Relaxed structures: Fm-3m NaF(100) on P21/c LaVO4(010)

9 cells of NaF(100) on 2 of LaVO4(010), with [013] along [101]; the film is strained by +2.1% and −4.2% in the plane and +0.5% along its normal. The learned potential PET-MAD placed the film on the substrate, for up to three pairs of terminations. DFT then relaxed up to 6 Å on each side of the interface, with the rest of the substrate held and the rest of the film rigid, and the same atoms of each slab alone.

The interface (72 F, 20 La, 72 Na, 80 O and 20 V atoms), relaxed in r2SCAN+rVV10:
264
Lattice="-1.8126 6.7786 0 -13.4141 0 0 0 0 50.4" pbc="T T F"
O -8.96 5.15 7.177
O -2.253 5.15 7.177
O -13.193 6.565 7.741
O -6.486 6.565 7.741
V -14.326 5.399 8.2
V -7.619 5.399 8.2
La -11.027 5.332 8.314
La -4.32 5.332 8.314
O -10.961 2.802 8.406
O -4.254 2.802 8.406
O -13.271 4.057 8.469
O -6.564 4.057 8.469
O -8.752 0.905 8.81
O -2.045 0.905 8.81
V -9.87 2.06 9.463
V -3.163 2.06 9.463
La -13.198 1.865 9.564
La -6.491 1.865 9.564
O -8.352 6.028 9.638
O -1.645 6.028 9.638
O -8.78 3.218 10.034
O -2.073 3.218 10.034
O -10.944 1.496 10.693
O -4.237 1.496 10.693
O -10.985 5.22 10.705
O -4.278 5.22 10.705
O -13.129 3.504 11.426
O -6.421 3.504 11.426
O -13.587 0.804 11.831
O -6.88 0.804 11.831
La -8.723 4.907 11.813
La -2.016 4.907 11.813
V -12.113 4.756 11.921
V -5.406 4.756 11.921
O -13.226 5.952 12.362
O -6.519 5.952 12.362
O -8.937 2.595 12.724
O -2.23 2.595 12.724
V -7.841 1.352 13.131
V -1.134 1.352 13.131
La -11.159 1.513 13.193
La -4.452 1.513 13.193
O -11.15 4.159 13.201
O -4.442 4.159 13.201
O -8.919 0.11 13.557
O -2.212 0.11 13.557
O -13.388 1.734 14.348
O -6.681 1.734 14.348
O -8.546 5.045 14.311
O -1.839 5.045 14.311
O -13.014 6.669 15.101
O -6.307 6.669 15.101
O -10.784 2.619 15.457
O -4.077 2.619 15.457
La -10.775 5.266 15.466
La -4.068 5.266 15.466
V -14.092 5.427 15.527
V -7.385 5.427 15.527
O -12.997 4.183 15.935
O -6.29 4.183 15.935
O -8.737 0.794 16.352
O -2.03 0.794 16.352
La -13.222 1.877 16.822
La -6.515 1.877 16.822
V -9.832 2.037 16.76
V -3.126 2.037 16.76
O -8.337 6.009 16.83
O -1.63 6.009 16.83
O -8.755 3.279 17.186
O -2.048 3.279 17.186
O -10.941 5.123 17.94
O -4.234 5.123 17.94
O -10.993 1.656 17.976
O -4.286 1.656 17.976
O -13.179 3.499 18.73
O -6.472 3.499 18.73
O -13.597 0.77 19.086
O -6.89 0.77 19.086
La -8.711 4.902 19.095
La -2.004 4.902 19.095
V -12.101 4.741 19.157
V -5.394 4.741 19.157
O -13.198 5.98 19.531
O -6.494 5.978 19.535
O -8.967 2.57 19.94
O -2.267 2.556 19.922
V -7.86 1.358 20.378
V -1.152 1.356 20.367
La -11.19 1.478 20.447
La -4.497 1.512 20.434
O -11.148 4.191 20.463
O -4.435 4.195 20.455
O -8.885 0.088 20.83
O -2.152 0.072 20.825
O -13.442 1.776 21.597
O -6.739 1.811 21.601
O -1.731 4.853 21.613
O -8.49 4.976 21.713
O -13.034 6.54 22.314
O -6.269 6.629 22.262
O -10.762 2.595 22.558
O -4.065 2.672 22.552
La -10.741 5.193 22.692
La -4.006 5.252 22.684
V -14.094 5.35 22.887
V -7.358 5.521 22.918
O -12.938 4.216 23.529
O -6.241 4.339 23.55
O -8.814 0.694 23.651
O -2.232 0.708 23.766
V -9.994 1.919 23.941
V -3.253 2.092 23.949
O -1.793 6.057 23.967
La -13.425 1.806 24.071
La -6.715 2.037 24.103
O -8.279 6.276 24.103
O -2.151 3.298 24.377
O -9.052 3.188 24.541
O -11.259 1.446 24.958
O -4.503 1.892 25.066
F -0.444 1.075 26.337
Na -2.358 5.079 26.392
F -6.955 2.715 26.451
Na -6.89 5.188 26.857
F -4.597 5.196 26.903
Na -2.76 0.711 26.994
Na -9.328 2.955 26.979
Na -11.595 0.781 27.099
Na -4.719 2.879 27.129
F -13.653 5.326 27.139
F -9.335 0.715 27.207
F -9.112 5.143 27.201
Na -11.374 5.267 27.177
Na -7.151 0.55 27.268
F -4.973 0.573 27.333
F -2.519 2.955 27.26
Na -13.761 3.124 27.309
F -11.569 3.064 27.264
Na -4.613 5.214 29.29
F -11.664 0.726 29.42
F -2.653 0.698 29.381
F -9.223 2.946 29.421
F -4.818 2.94 29.412
F -6.856 5.135 29.382
Na -13.616 5.243 29.433
Na -9.102 5.192 29.445
Na -4.897 0.639 29.491
Na -9.411 0.709 29.463
F -7.158 0.696 29.499
Na -0.46 0.689 29.517
F -13.728 2.944 29.504
Na -7.021 2.929 29.516
Na -11.47 2.985 29.48
Na -2.567 2.993 29.462
F -11.363 5.242 29.476
F -2.41 5.254 29.477
Na -11.632 0.7 31.749
Na -2.682 0.685 31.731
Na -4.78 2.961 31.736
F -13.586 5.225 31.75
F -9.103 5.207 31.745
Na -6.864 5.205 31.728
F -4.644 5.214 31.715
Na -2.413 5.213 31.746
F -9.398 0.703 31.755
Na -7.159 0.684 31.768
F -4.918 0.689 31.752
F -0.451 0.702 31.77
F -7.016 2.947 31.766
F -2.553 2.946 31.751
Na -13.726 2.967 31.766
F -11.482 2.959 31.758
Na -9.251 2.955 31.753
Na -11.349 5.222 31.753
F -11.629 0.695 34.048
Na -9.393 0.695 34.048
F -7.158 0.695 34.048
Na -4.922 0.695 34.048
F -2.686 0.695 34.048
Na -0.451 0.695 34.048
F -13.724 2.955 34.048
Na -11.488 2.955 34.048
F -9.252 2.955 34.048
Na -7.017 2.955 34.048
F -4.781 2.955 34.048
Na -2.545 2.955 34.048
Na -13.583 5.215 34.048
F -11.347 5.215 34.048
Na -9.111 5.215 34.048
F -6.876 5.215 34.048
Na -4.64 5.215 34.048
F -2.404 5.215 34.048
Na -11.629 0.695 36.333
F -9.393 0.695 36.333
Na -7.158 0.695 36.333
F -4.922 0.695 36.333
Na -2.686 0.695 36.333
F -0.451 0.695 36.333
Na -13.724 2.955 36.333
F -11.488 2.955 36.333
Na -9.252 2.955 36.333
F -7.017 2.955 36.333
Na -4.781 2.955 36.333
F -2.545 2.955 36.333
F -13.583 5.215 36.333
Na -11.347 5.215 36.333
F -9.111 5.215 36.333
Na -6.876 5.215 36.333
F -4.64 5.215 36.333
Na -2.404 5.215 36.333
F -11.629 0.695 38.618
Na -9.393 0.695 38.618
F -7.158 0.695 38.618
Na -4.922 0.695 38.618
F -2.686 0.695 38.618
Na -0.451 0.695 38.618
F -13.724 2.955 38.618
Na -11.488 2.955 38.618
F -9.252 2.955 38.618
Na -7.017 2.955 38.618
F -4.781 2.955 38.618
Na -2.545 2.955 38.618
Na -13.583 5.215 38.618
F -11.347 5.215 38.618
Na -9.111 5.215 38.618
F -6.876 5.215 38.618
Na -4.64 5.215 38.618
F -2.404 5.215 38.618
Na -11.624 0.699 40.919
F -9.387 0.699 40.912
Na -7.153 0.699 40.919
F -4.916 0.699 40.912
Na -2.681 0.699 40.919
F -0.444 0.699 40.912
Na -13.719 2.959 40.919
F -11.482 2.958 40.912
Na -9.247 2.959 40.919
F -7.01 2.958 40.912
Na -4.776 2.959 40.919
F -2.539 2.958 40.912
F -13.576 5.218 40.912
Na -11.342 5.218 40.919
F -9.105 5.218 40.912
Na -6.871 5.218 40.919
F -4.634 5.218 40.912
Na -2.399 5.218 40.919
F -11.628 0.695 43.236
Na -9.394 0.695 43.2
F -7.157 0.695 43.236
Na -4.922 0.695 43.2
F -2.686 0.695 43.236
Na -0.451 0.695 43.2
F -13.723 2.955 43.236
Na -11.488 2.954 43.2
F -9.252 2.955 43.236
Na -7.017 2.954 43.2
F -4.78 2.955 43.236
Na -2.546 2.954 43.2
Na -13.583 5.214 43.2
F -11.346 5.215 43.236
Na -9.111 5.214 43.2
F -6.875 5.215 43.236
Na -4.64 5.214 43.2
F -2.404 5.215 43.236

The strained slab of Fm-3m NaF(100) alone (72 F and 72 Na atoms), relaxed in r2SCAN+rVV10:
144
Lattice="-1.8126 6.7786 0 -13.4141 0 0 0 0 30.24" pbc="T T F"
Na -11.624 0.695 7.099
F -9.388 0.695 7.083
Na -7.152 0.696 7.099
F -4.917 0.695 7.084
Na -2.681 0.695 7.101
F -0.445 0.695 7.083
Na -13.718 2.954 7.099
F -11.482 2.955 7.083
Na -9.247 2.955 7.099
F -7.011 2.955 7.083
Na -4.775 2.955 7.101
F -2.539 2.954 7.083
F -13.577 5.214 7.083
Na -11.341 5.214 7.1
F -9.105 5.215 7.083
Na -6.87 5.214 7.1
F -4.634 5.214 7.086
Na -2.398 5.214 7.101
F -11.623 0.696 9.391
Na -9.389 0.696 9.386
F -7.152 0.696 9.391
Na -4.917 0.695 9.386
F -2.68 0.696 9.392
Na -0.445 0.696 9.387
F -13.718 2.955 9.391
Na -11.482 2.955 9.387
F -9.247 2.955 9.391
Na -7.011 2.955 9.387
F -4.775 2.955 9.392
Na -2.539 2.956 9.387
Na -13.577 5.214 9.387
F -11.341 5.215 9.391
Na -9.106 5.215 9.387
F -6.87 5.215 9.391
Na -4.635 5.215 9.392
F -2.398 5.215 9.391
Na -11.623 0.696 11.688
F -9.387 0.696 11.688
Na -7.152 0.696 11.688
F -4.916 0.696 11.688
Na -2.681 0.698 11.688
F -0.444 0.697 11.688
Na -13.718 2.956 11.689
F -11.482 2.956 11.688
Na -9.246 2.955 11.688
F -7.01 2.956 11.688
Na -4.775 2.956 11.689
F -2.539 2.957 11.688
F -13.576 5.215 11.688
Na -11.34 5.215 11.688
F -9.105 5.215 11.688
Na -6.87 5.215 11.689
F -4.634 5.216 11.688
Na -2.398 5.216 11.687
F -11.622 0.697 13.984
Na -9.386 0.697 13.984
F -7.151 0.697 13.984
Na -4.915 0.697 13.984
F -2.679 0.697 13.984
Na -0.444 0.697 13.984
F -13.716 2.956 13.984
Na -11.481 2.956 13.984
F -9.245 2.956 13.984
Na -7.01 2.956 13.984
F -4.774 2.956 13.984
Na -2.538 2.956 13.984
Na -13.575 5.216 13.984
F -11.34 5.216 13.984
Na -9.104 5.216 13.984
F -6.868 5.216 13.984
Na -4.633 5.216 13.984
F -2.397 5.216 13.984
Na -11.622 0.697 16.269
F -9.386 0.697 16.269
Na -7.151 0.697 16.269
F -4.915 0.697 16.269
Na -2.679 0.697 16.269
F -0.444 0.697 16.269
Na -13.716 2.956 16.269
F -11.481 2.956 16.269
Na -9.245 2.956 16.269
F -7.01 2.956 16.269
Na -4.774 2.956 16.269
F -2.538 2.956 16.269
F -13.575 5.216 16.269
Na -11.34 5.216 16.269
F -9.104 5.216 16.269
Na -6.868 5.216 16.269
F -4.633 5.216 16.269
Na -2.397 5.216 16.269
F -11.622 0.697 18.555
Na -9.386 0.697 18.555
F -7.151 0.697 18.555
Na -4.915 0.697 18.555
F -2.679 0.697 18.555
Na -0.444 0.697 18.555
F -13.716 2.956 18.555
Na -11.481 2.956 18.555
F -9.245 2.956 18.555
Na -7.01 2.956 18.555
F -4.774 2.956 18.555
Na -2.538 2.956 18.555
Na -13.575 5.216 18.555
F -11.34 5.216 18.555
Na -9.104 5.216 18.555
F -6.868 5.216 18.555
Na -4.633 5.216 18.555
F -2.397 5.216 18.555
F -9.38 0.7 20.849
F -4.909 0.7 20.849
F -0.437 0.7 20.849
F -11.475 2.96 20.849
F -7.003 2.96 20.849
F -2.532 2.96 20.849
F -13.569 5.219 20.849
F -9.098 5.219 20.849
F -4.627 5.219 20.849
Na -11.617 0.7 20.856
Na -7.146 0.7 20.856
Na -2.674 0.7 20.856
Na -13.712 2.96 20.856
Na -9.24 2.96 20.856
Na -4.769 2.96 20.856
Na -11.335 5.219 20.856
Na -6.863 5.219 20.856
Na -2.392 5.219 20.856
Na -9.386 0.696 23.136
Na -4.915 0.696 23.136
Na -0.444 0.696 23.136
Na -11.481 2.955 23.136
Na -7.01 2.955 23.136
Na -2.538 2.955 23.136
Na -13.576 5.215 23.136
Na -9.104 5.215 23.136
Na -4.633 5.215 23.136
F -11.621 0.697 23.173
F -7.15 0.697 23.173
F -2.679 0.697 23.173
F -13.716 2.956 23.173
F -9.245 2.956 23.173
F -4.773 2.956 23.173
F -11.339 5.216 23.173
F -6.868 5.216 23.173
F -2.397 5.216 23.173
